Relaxed structures: amorphous La52Nb33Al15 oxide

A learned potential made each cell by melting and quenching, and DFT then relaxed it at 0 K.

A cell of the glass, with its volume free (Al5La19Nb12O66), relaxed in r2SCAN+rVV10:
102
Lattice="11.399 0 0 0 11.399 0 0 0 11.399" pbc="T T T"
O 0.771 0.922 0.265
Nb 6.748 2.002 0.478
O 11.298 9.242 0.563
Al 10.545 1.38 0.716
Nb 1.512 10.503 0.77
O 3.033 0.4 0.91
Al 9.531 9.808 0.939
O 2.769 9.115 0.977
O 2.64 3.433 1.184
O 7.605 10.011 1.245
La 0.875 7.049 1.344
La 8.007 4.924 1.494
O 9.828 0.04 1.585
O 5.641 4.258 1.7
O 3.16 6.418 1.777
Nb 3.814 4.707 1.87
O 5.53 8.394 1.912
O 5.916 1.052 1.982
O 9.253 8.385 2.029
O 10.795 2.451 2.127
O 7.81 2.628 2.092
La 4.547 10.575 2.141
O 10.663 5.295 2.259
Nb 7.3 8.568 2.542
O 1.194 10.82 2.619
La 1.854 1.759 2.725
O 7.491 6.742 2.946
O 0.434 7.786 3.348
Nb 10.603 3.759 3.492
La 5.746 2.677 3.623
La 8.883 0.552 3.7
O 3.954 1.029 3.693
O 3.784 4.129 3.66
O 8.782 4.473 3.891
La 9.722 6.855 3.939
O 0.954 3.549 4.095
O 7.437 9.581 4.103
O 3.533 10.047 4.634
La 0.839 9.53 4.715
O 10.033 2.368 4.844
O 10.127 10.475 4.809
O 1.797 1.033 5.273
O 7.22 1.93 5.256
Nb 3.558 0.363 5.448
O 10.697 5.141 5.487
O 4.903 6.607 5.621
O 8.1 6.548 5.854
O 4.655 2.044 5.97
O 1.85 7.458 5.953
O 10.656 7.869 5.967
La 8.51 3.938 6.247
La 3.752 4.535 6.339
La 8.715 9.239 6.284
La 0.434 2.647 6.413
Nb 0.452 6.36 6.55
Nb 6.445 6.551 6.654
La 3.846 8.535 6.708
O 5.007 11.067 6.69
O 8.018 0.031 6.805
Nb 6.41 1.029 6.782
O 1.501 4.682 6.817
O 6.198 4.635 6.879
O 6.379 8.573 6.858
O 2.266 10.412 6.906
O 9.92 2.884 7.814
O 3.321 6.408 8.01
O 6.862 2.111 8.182
O 11.038 10.567 8.162
O 0.003 6.481 8.335
O 1.197 1.538 8.477
O 8.519 8.223 8.529
Nb 1.506 11.12 8.48
O 6.208 6.788 8.593
O 3.682 3.822 8.65
O 8.342 5.239 8.731
Al 6.441 8.756 8.665
La 9.028 0.717 9.027
O 4.589 8.983 8.964
O 6.599 10.586 9.022
O 3.44 0.26 9.16
La 5.937 4.234 9.469
Nb 2.604 5.535 9.511
Al 4.816 10.659 9.549
La 10.919 8.606 9.6
La 10.331 4.203 9.715
Nb 8.05 6.784 9.83
O 1.264 4.223 9.943
O 1.479 10.05 10.037
La 2.804 2.233 10.394
O 6.868 8.446 10.432
O 1.885 7.013 10.46
O 10.001 2.103 10.64
O 9.137 10.015 10.569
O 4.023 5.359 10.792
O 9.677 6.568 10.77
O 7.555 0.636 10.947
O 5.169 2.403 10.893
Al 7.157 10.217 10.895
O 7.661 3.461 10.992
O 6.844 6.028 11.09
La 4.562 7.763 11.232
O 5.283 10.37 11.225

A cell of the glass, with its volume free (Al6La18Nb12O66), relaxed in r2SCAN+rVV10:
102
Lattice="11.3793 0 0 0 11.3793 0 0 0 11.3793" pbc="T T T"
La 6.704 7.453 0.181
O 11.308 4.514 0.423
O 4.188 7.426 0.428
O 3.095 10.609 0.482
O 4.903 1.363 0.618
O 6.569 5.045 0.633
La 0.376 6.978 0.828
La 3.979 4.809 0.932
O 5.472 9.859 0.932
O 9.135 6.801 1.002
O 0.574 0.29 1.295
O 2.234 3.083 1.374
La 8.798 4.349 1.52
Nb 3.655 8.893 1.606
O 9.241 10.837 1.63
O 1.83 8.602 1.694
O 10.468 2.545 2.069
Nb 0.762 4.011 2.135
La 2.888 1.004 2.184
O 7.314 8.284 2.326
O 2.171 5.473 2.397
Nb 10.543 0.752 2.533
O 10.922 5.503 2.738
Nb 9.061 7.572 2.732
O 10.776 8.323 2.778
O 4.979 5.491 3.057
O 4.015 7.788 3.106
O 3.511 10.279 3.13
La 7.254 10.659 3.074
O 4.646 2.817 3.302
O 7.475 3.403 3.258
Al 5.842 4.065 3.549
O 0.54 0.519 3.808
O 8.499 6.157 3.764
O 0.727 3.409 3.935
O 9.142 0.574 3.95
La 1.094 9.415 4.006
Nb 3.178 6.221 4.121
O 8.569 8.962 4.302
O 5.726 9.4 4.409
O 1.618 7.155 4.537
La 6.409 7.198 4.578
O 5.779 0.583 4.664
O 3.21 0.889 4.656
Al 4.632 1.918 4.774
Al 7.876 3.536 4.992
Nb 4.361 10.482 5.032
O 2.752 4.67 5.124
La 11.276 5.47 5.066
O 6.335 4.449 5.252
O 9.378 4.171 5.566
O 4.378 6.678 5.576
O 10.567 10.375 5.636
Al 9.339 0.529 5.732
La 1.383 2.007 5.741
O 2.76 9.652 5.676
O 8.095 2.054 5.973
O 10.391 7.497 6.017
Nb 9.306 9.047 6.067
O 4.625 2.453 6.415
O 10.535 1.635 6.482
O 7.648 7.899 6.633
O 8.221 10.747 6.622
O 4.994 10.468 6.878
La 4.28 4.778 6.961
O 2.395 0.775 7.445
La 6.412 1.049 7.37
Nb 9.522 3.073 7.401
O 10.857 4.555 7.463
O 2.365 3.445 7.709
O 8.074 4.283 7.899
La 9.106 6.353 7.953
La 2.958 9.774 8.015
O 2.732 6.272 8.136
O 9.668 8.798 8.219
O 8.283 1.837 8.558
Nb 3.23 1.998 8.632
La 6.931 9.1 8.59
O 0.648 10.209 8.588
O 5.009 2.614 8.954
O 10.574 2.686 9.159
O 4.634 8.363 9.226
Nb 11.245 8.644 9.33
O 7.367 6.703 9.428
La 0.836 4.444 9.452
O 10.987 6.727 9.534
O 3.505 0.155 9.584
O 6.148 11.181 9.614
Nb 3.406 6.893 9.734
O 1.814 8.253 9.731
O 4.654 5.424 9.847
La 6.721 4.115 9.865
Al 9.242 1.886 10.02
O 2.085 2.366 10.074
La 0.927 0.309 10.442
O 9.854 0.356 10.531
O 7.984 9.326 10.724
O 2.236 5.835 10.943
O 10.803 9.27 11.038
Nb 4.877 11.218 11.023
O 8.421 2.996 11.076
Al 9.297 10.275 11.323

A cell of the glass, with its volume free (Al5La19Nb12O66), relaxed in r2SCAN+rVV10:
102
Lattice="11.4538 0 0 0 11.4538 0 0 0 11.4538" pbc="T T T"
Al 4.736 5.681 0.369
O 3.866 7.244 0.414
O 3.708 4.301 0.61
O 6.573 2.545 0.804
La 10.538 5.809 1.208
O 10.799 0.156 1.366
La 8.29 8.919 1.411
La 8.678 1.275 1.489
O 5.848 5.359 1.706
O 1.997 8.841 1.743
O 4.372 0.963 1.806
La 1.586 11.435 1.879
O 1.757 2.622 1.953
O 10.397 3.467 2.125
O 6.339 7.845 2.083
O 10.488 8.209 2.129
O 8.52 6.295 2.43
La 4.862 3.373 2.527
O 1.068 6.282 2.602
O 8.465 10.727 2.64
La 4.176 8.406 2.879
Nb 0.375 2.885 3.144
Nb 6.829 6.3 3.084
Nb 0.587 8.093 3.155
O 5.782 10.239 3.442
O 3.17 10.664 3.473
Nb 4.816 0.291 3.578
O 0.523 9.975 3.736
O 8.862 1.813 3.823
O 0.275 1.213 3.875
O 6.125 1.715 3.993
O 4.548 6.264 4.008
O 3.423 2.383 4.124
O 6.763 4.437 4.127
La 9.97 11.009 4.265
O 2.411 8.134 4.395
O 0.751 3.936 4.648
O 7.016 7.414 4.693
Nb 7.827 2.94 4.846
O 11.384 7.322 4.759
La 2.153 5.841 4.899
O 4.212 0.341 5.499
O 9.188 3.933 5.523
La 2.185 10.136 5.599
Nb 3.459 2.243 5.988
O 8.793 9.612 5.966
Al 7.431 8.496 6.061
La 5.569 6.064 6.211
O 3.675 4.136 6.342
O 10.191 0.791 6.459
O 7.43 2.054 6.53
O 1.841 1.62 6.688
La 11.161 3.066 6.67
La 10.295 7.457 6.699
O 5.941 9.132 6.708
O 11.412 9.722 6.673
La 6.085 0.06 6.967
O 2.942 6.894 6.998
O 0.563 5.505 7.055
O 7.973 7.13 7.091
O 4.69 1.929 7.426
O 6.682 4.495 7.604
Nb 10.105 10.764 7.586
O 3.182 10.3 7.722
Al 7.563 3.052 7.988
O 9.258 3.454 8.282
Nb 1.755 6.36 8.319
O 8.275 11.295 8.273
O 5.369 6.629 8.463
O 0.065 7.454 8.721
O 9.471 9.034 8.713
La 4.581 3.919 8.757
La 4.601 8.772 8.785
La 2.066 0.414 8.969
O 0.263 2.713 8.978
O 11.089 11.342 9.054
O 5.952 10.818 9.234
O 2.445 4.927 9.253
La 7.545 6.368 9.262
O 6.718 2.576 9.502
O 2.529 7.775 9.506
Nb 7.823 10.208 9.809
O 3.585 2.023 9.963
Nb 10.167 3.186 9.977
O 7.032 8.55 10.114
Nb 10.763 8.417 10.275
O 5.902 5.024 10.593
O 9.845 1.535 10.779
O 8.595 4.269 10.795
O 11.25 4.393 10.926
O 0.658 9.758 10.863
O 3.383 9.986 10.918
O 9.615 10.06 10.93
Al 6.978 3.628 10.955
O 9.425 7.322 11.018
Al 11.01 11.439 11.002
La 5.253 0.774 11.051
O 1.178 0.903 11.08
La 1.891 3.261 11.122
O 0.628 7.316 11.278
Nb 2.342 8.442 11.323
O 7.377 11.108 11.435

A cell of the glass, with its volume free (Al5La19Nb12O66), relaxed in r2SCAN+rVV10:
102
Lattice="11.5132 0 0 0 11.5132 0 0 0 11.5132" pbc="T T T"
O 3.241 1.6 0.117
O 9.542 9.767 0.096
O 7.944 7.438 0.246
O 8.194 2.003 0.29
La 0.411 4.698 0.641
La 6.808 5.437 0.585
O 10.377 0.705 0.911
O 0.199 7.244 0.971
La 0.304 10.244 0.988
Al 8.914 3.312 1.331
O 2.264 9.009 1.478
O 7.769 11.05 1.565
O 5.727 8.202 1.789
Nb 4.116 9.296 1.838
O 5.003 11.011 1.797
O 10.495 3.372 2.121
O 5.709 1.777 2.228
La 8.369 8.731 2.183
O 5.228 5.468 2.311
O 1.192 0.426 2.42
O 7.778 4.16 2.412
La 3.207 1.169 2.694
Al 0.311 7.183 2.717
Nb 6.76 0.264 2.883
O 10.278 10.24 2.898
O 0.976 5.575 3.02
La 10.806 1.314 3.178
O 10.145 7.33 3.23
O 8.243 1.506 3.261
O 2.886 3.606 3.333
O 7.374 6.841 3.306
O 3.788 7.948 3.412
Nb 5.473 6.922 3.545
La 5.674 3.612 3.709
O 3.397 10.427 3.663
O 6.823 10.029 3.812
O 1.05 8.229 3.951
La 9.114 5.558 4.271
Nb 1.679 4.458 4.419
Nb 2.495 9.198 4.745
O 5.055 5.528 4.829
O 6.627 0.806 4.943
La 10.615 9.452 4.885
O 3.956 1.683 4.982
O 0.886 2.78 5.046
O 9.652 3.136 5.034
O 9.707 0.391 5.284
Nb 8.409 1.697 5.333
O 5.798 7.88 5.315
Al 6.364 9.505 5.444
O 11.379 5.147 5.492
O 7.024 3.418 5.713
O 8.989 7.495 5.74
O 1.268 10.255 5.669
Al 5.13 0.755 5.829
Al 11.058 3.487 6.014
O 2.576 4.925 6.02
O 4.991 10.53 6.167
O 3.244 8.427 6.293
O 7.6 9.711 6.642
La 4.516 6.424 6.898
O 8.326 1.772 7.219
La 3.171 2.689 7.18
O 5.34 1.646 7.301
O 10.204 9.741 7.309
Nb 9.006 8.323 7.429
Nb 6.728 3.309 7.696
O 11.192 3.487 7.735
La 0.663 5.683 7.95
Nb 4.169 9.716 7.908
O 5.118 4.319 7.959
O 8.071 4.441 8.227
O 10.287 7.113 8.152
O 5.188 8.27 8.334
La 7.455 11.401 8.342
O 2 1.095 8.433
La 0.497 10.644 8.616
O 2.544 9.458 8.728
O 2.946 6.11 8.812
O 5.04 10.906 8.988
O 8.102 8.529 9.076
O 6.992 2.221 9.283
O 2.98 3.322 9.427
O 9.561 0.488 9.616
La 9.519 3.031 9.554
O 0.183 5.79 10.115
Nb 3.962 4.938 10.189
O 0.326 8.941 10.188
Nb 1.907 1.739 10.298
O 5.204 6.397 10.444
La 10.026 7.452 10.552
La 6.243 8.678 10.582
O 7.14 11.103 10.613
O 1.061 0.092 10.666
O 0.442 2.815 10.688
La 2.245 7.781 10.753
O 5.279 3.822 11.056
La 5.692 1.503 11.192
Nb 8.968 0.077 11.397
O 4.149 9.12 11.419
O 9.235 4.478 11.468
O 2.748 5.382 11.495

A cell of the glass, with its volume free (Al6La19Nb11O65), relaxed in r2SCAN+rVV10:
101
Lattice="11.316 0 0 0 11.316 0 0 0 11.316" pbc="T T T"
O 3.452 10.03 0.067
O 0.224 10.398 0.125
O 11.023 7.468 0.224
La 0.298 5.076 0.253
La 0.41 1.413 0.422
La 5.15 6.934 0.776
O 6.9 1.179 0.872
O 4.422 4.608 0.869
O 3.026 1.003 1.356
O 9.496 1.866 1.522
O 5.665 9.033 1.478
O 7.532 4.402 1.663
O 8.857 7.34 1.775
O 3.042 7.616 1.858
La 10.434 9.237 1.997
O 1.653 5.455 2.087
O 0.992 2.886 2.19
O 8.312 10.518 2.182
Nb 8.07 1.067 2.396
O 10.238 5.042 2.495
Nb 8.145 5.847 2.671
La 3.922 9.735 2.661
O 0.643 0.28 2.775
La 5.305 3.833 2.818
O 6.178 6.15 2.848
Nb 2.205 1.391 3.234
Nb 2.336 6.554 3.393
O 6.78 2.128 3.506
Nb 0.104 3.995 3.512
O 3.788 2.398 3.814
O 0.805 7.713 3.759
O 3.794 5.444 4.165
O 5.64 10.197 4.242
O 8.705 0.745 4.305
O 8.355 4.931 4.349
O 7.867 7.462 4.338
O 10.203 9.502 4.283
O 2.842 11.233 4.314
O 10.208 3.011 4.466
O 3.454 8.088 4.464
O 1.179 5.092 4.594
O 1.355 2.297 4.704
La 7.886 9.858 4.939
Al 10.994 8.135 5.033
La 10.874 0.636 5.055
La 5.533 7.051 5.062
La 4.982 0.834 5.345
La 7.99 2.863 5.512
Al 8.506 6.291 5.486
O 10.122 6.797 5.76
La 2.879 3.817 5.987
O 5.665 3.087 6.118
La 2.708 9.332 6.312
O 0.408 8.71 6.521
O 7.286 5.818 6.588
O 6.68 8.689 6.804
O 9.522 10.443 6.795
O 6.982 0.442 6.855
O 9.619 1.686 6.862
O 3.37 1.725 7.101
O 1.841 5.728 7.104
O 4.485 10.478 7.147
O 1.113 11.138 7.111
O 4.541 6.621 7.199
Al 11.056 10.076 7.602
Al 8.621 0.38 7.905
Al 1.944 1.162 7.93
O 0.789 2.488 7.934
O 9.958 4.41 7.872
La 11.066 6.629 7.936
Nb 6.084 9.932 8.068
La 5.689 2.407 8.362
Nb 10.285 2.716 8.406
Nb 3.084 6.333 8.374
O 2.648 8.203 8.444
O 3.628 4.235 8.52
La 6.602 6.444 8.657
O 8.249 2.049 8.852
O 10.256 0.171 9.032
O 9.013 7.21 9.023
O 7.684 10.554 8.989
O 11.23 9.042 9.052
O 5.67 8.729 9.398
O 6.414 4.244 9.606
O 5.19 0.095 9.727
O 2.217 0.676 9.659
O 1.422 6.228 9.731
O 4.095 6.167 10.092
Al 10.362 10.131 10.14
O 10.472 2.906 10.336
O 4.46 2.37 10.534
Nb 3.689 4.087 10.499
La 1.746 8.481 10.628
Nb 3.692 0.466 10.789
O 2.008 3.528 10.904
Nb 9.079 7.211 10.895
La 8.079 3.23 10.984
O 9.344 5.349 10.995
O 7.199 7.209 11.004
O 9.134 9.311 11.072
La 6.936 10.144 11.314

A cell of the glass, with its volume free (Al5La19Nb12O66), relaxed in r2SCAN+rVV10:
102
Lattice="11.6208 0 0 0 11.6208 0 0 0 11.6208" pbc="T T T"
O 11.271 5.055 0.022
O 0.176 0.224 0.073
La 7.434 9.835 0.102
Nb 0.632 6.724 0.307
Nb 4.367 2.7 0.399
O 9.523 2.467 0.592
Nb 9.475 4.652 0.735
O 2.561 2.627 0.8
O 9.724 9.691 0.828
O 8.777 6.364 0.936
O 4.955 4.363 0.961
O 2.027 5.709 1.421
O 2.716 11.367 1.365
Al 4.516 8.874 1.521
La 10.071 0.287 1.627
O 4.736 7.108 1.629
O 0.237 7.854 1.742
O 4.837 1.61 1.976
O 8.1 4.041 2.024
O 5.277 10.389 2.114
O 7.747 11.294 2.066
O 7.216 8.616 2.242
La 6.582 5.842 2.293
Al 4.128 0.07 2.385
O 10.582 4.557 2.443
La 7.138 1.922 2.484
La 1.135 3.819 2.52
La 9.612 8.065 2.573
O 3.078 8.82 2.555
O 0.548 1.391 2.752
La 1.525 10.296 3.353
La 3.044 6.762 3.542
Nb 6.929 10.176 3.506
O 9.506 1.813 3.568
O 10.854 10.81 3.614
O 8.187 6.158 3.904
O 6.492 3.564 4.027
O 3.439 11.561 3.955
O 5.086 5.755 4.169
La 9.224 4.126 4.28
O 6.677 0.374 4.387
Nb 11.28 1.305 4.405
O 8.436 9.575 4.388
O 0.991 5.772 4.457
O 3.199 3.801 4.684
O 5.71 9.202 4.695
O 11.615 3.121 4.809
O 10.138 7.644 4.995
Nb 5.015 4.054 5.096
O 1.006 8.623 5.202
Al 0.123 7.067 5.264
O 0.97 0.26 5.382
La 7.62 7.477 5.672
O 10.027 0.684 5.909
Al 6.82 1.315 5.89
O 3.592 7.45 5.944
La 10.532 9.966 5.863
O 5.294 2.212 6.002
Al 4.646 8.87 6.042
La 3.3 0.717 6.054
O 8.076 2.598 6.265
La 1.242 4.356 6.522
O 5.546 4.996 6.71
O 3.656 10.042 6.89
O 0.168 6.482 6.976
O 7.423 0.144 7.086
O 5.779 7.987 7.121
O 8.598 9.084 7.17
Nb 9.417 1.672 7.401
O 2.609 2.704 7.442
O 8.43 5.939 7.38
O 10.666 2.946 7.531
La 1.846 8.188 7.564
O 2.885 5.692 7.742
Nb 4.576 6.514 7.766
O 11.403 9.127 8.064
O 4.153 0.731 8.302
La 7.228 4.385 8.397
Nb 8.114 10.464 8.378
La 9.989 7.275 8.54
O 9.718 11.559 8.463
O 8.181 2.198 8.931
O 3.817 7.878 8.902
Nb 3.296 2.164 9.105
O 5.589 5.867 9.252
La 4.318 10.187 9.439
O 6.595 10.519 9.475
O 8.85 9.229 9.747
O 1.655 1.777 9.896
O 4.22 3.498 10.105
O 2.014 10.572 10.247
La 11.015 9.995 10.361
O 8.501 4.214 10.643
O 11.066 7.595 10.597
O 2.016 7.214 10.792
O 3.951 0.979 10.859
Nb 8.236 2.102 10.852
O 8.656 0.288 11.006
La 4.042 6.342 11.142
Nb 1.999 0.443 11.357
O 4.913 8.987 11.42
O 6.55 2.187 11.604
